Relaxed surfaces of ZrTaC2 (I41/amd)

Miller indices refer to the conventional cell with roughly a = 4.6 Å, c = 9.2 Å. A slab's termination, or an adsorbate's site, needn't be the most stable one. Unless it was free, the lattice is the bulk crystal's, which may come from another functional.

A (100) slab (20 C, 10 Ta and 10 Zr atoms), relaxed in r2SCAN:
40
Lattice="4.5742 0 0 0 9.1585 0 0 0 24.1483" pbc="T T F"
C 1.144 1.207 7.527
Zr 3.431 1.173 7.536
C 3.431 3.501 7.503
C 1.144 5.658 7.503
Zr 1.144 7.985 7.536
C 3.431 7.952 7.527
Ta 1.144 3.461 7.709
Ta 3.431 5.697 7.709
C 3.431 1.104 9.734
C 1.144 8.055 9.734
Ta 1.144 1.104 9.836
C 1.144 3.403 9.762
C 3.431 5.755 9.762
Ta 3.431 8.055 9.836
Zr 3.431 3.39 9.857
Zr 1.144 5.768 9.857
Zr 3.431 1.135 12.074
C 1.144 1.179 12.074
Ta 1.144 3.435 12.074
C 3.431 3.484 12.074
C 1.144 5.674 12.074
Ta 3.431 5.723 12.074
Zr 1.144 8.024 12.074
C 3.431 7.979 12.074
Ta 1.144 1.104 14.312
Zr 3.431 3.39 14.292
Zr 1.144 5.768 14.292
Ta 3.431 8.055 14.312
C 3.431 1.104 14.414
C 1.144 3.403 14.387
C 3.431 5.755 14.387
C 1.144 8.055 14.414
Ta 1.144 3.461 16.439
Ta 3.431 5.697 16.439
C 1.144 1.207 16.621
Zr 3.431 1.173 16.613
C 3.431 3.501 16.645
C 1.144 5.658 16.645
Zr 1.144 7.985 16.613
C 3.431 7.952 16.621

A (001) slab (12 C, 6 Ta and 6 Zr atoms), relaxed in r2SCAN:
24
Lattice="4.5742 0 0 0 4.5742 0 0 0 26.5266" pbc="T T F"
C 0 3.431 7.507
Zr 0 1.144 7.582
C 2.287 1.144 7.575
Ta 2.287 3.431 7.704
C 0 1.144 9.833
Ta 2.287 1.144 9.849
C 2.287 3.431 9.764
Zr 0 3.431 9.88
Ta 0 1.144 12.125
C 2.287 1.144 12.087
Zr 2.287 3.431 12.115
C 0 3.431 12.169
C 0 1.144 14.357
Zr 2.287 1.144 14.412
Ta 0 3.431 14.401
C 2.287 3.431 14.439
Zr 0 1.144 16.647
C 0 3.431 16.694
Ta 2.287 3.431 16.678
C 2.287 1.144 16.763
Ta 2.287 1.144 18.822
Zr 0 3.431 18.944
C 0 1.144 19.02
C 2.287 3.431 18.952

A (301) slab (28 C, 14 Ta and 14 Zr atoms), relaxed in r2SCAN:
56
Lattice="4.5742 0 0 -2.2871 13.9268 0 0 0 25.1521" pbc="T T F"
Zr 1.144 1.369 7.476
C 3.431 1.367 7.563
C 1.143 3.474 7.886
Ta 3.431 3.452 8.112
C 3.431 5.623 8.24
Ta 1.144 5.626 8.479
C 1.144 7.829 8.686
Zr -1.143 7.876 8.681
C -1.144 10.205 9.021
Zr 1.144 10.15 9.064
C 1.143 12.41 9.337
Ta -1.143 12.309 9.544
Ta 3.43 0.615 9.569
C 1.144 0.69 9.588
C 3.431 2.994 10.113
Zr 1.144 2.991 10.197
C 1.144 5.318 10.514
Zr 3.431 5.318 10.616
C -1.143 7.575 10.877
Ta 1.144 7.556 10.943
C 1.144 9.748 11.219
Ta -1.143 9.738 11.325
C -1.143 12.001 11.586
Zr 1.144 12.039 11.666
Zr 1.144 0.382 11.962
C 3.431 0.414 11.976
Ta 3.43 2.615 12.368
C 1.143 2.664 12.376
Ta 1.144 4.917 12.784
C 3.431 4.867 12.776
Zr -1.144 7.15 13.19
C 1.143 7.118 13.176
Zr 1.143 9.42 13.486
C -1.144 9.457 13.566
Ta -1.144 11.72 13.827
C 1.143 11.711 13.933
Ta 1.143 13.902 14.209
C -1.144 13.884 14.275
Zr 1.143 2.214 14.536
C 3.431 2.214 14.638
C 1.143 4.538 15.039
Zr 3.43 4.541 14.955
C 3.43 6.842 15.564
Ta 1.144 6.916 15.583
Ta -1.144 9.15 15.608
C 1.144 9.048 15.815
C -1.144 11.254 16.131
Zr 1.143 11.309 16.088
Zr -1.144 13.583 16.471
C 1.144 13.629 16.467
Ta 3.43 1.906 16.673
C 1.144 1.908 16.912
Ta 1.143 4.079 17.04
C 3.431 4.057 17.267
C 1.143 6.165 17.589
Zr 3.43 6.163 17.676
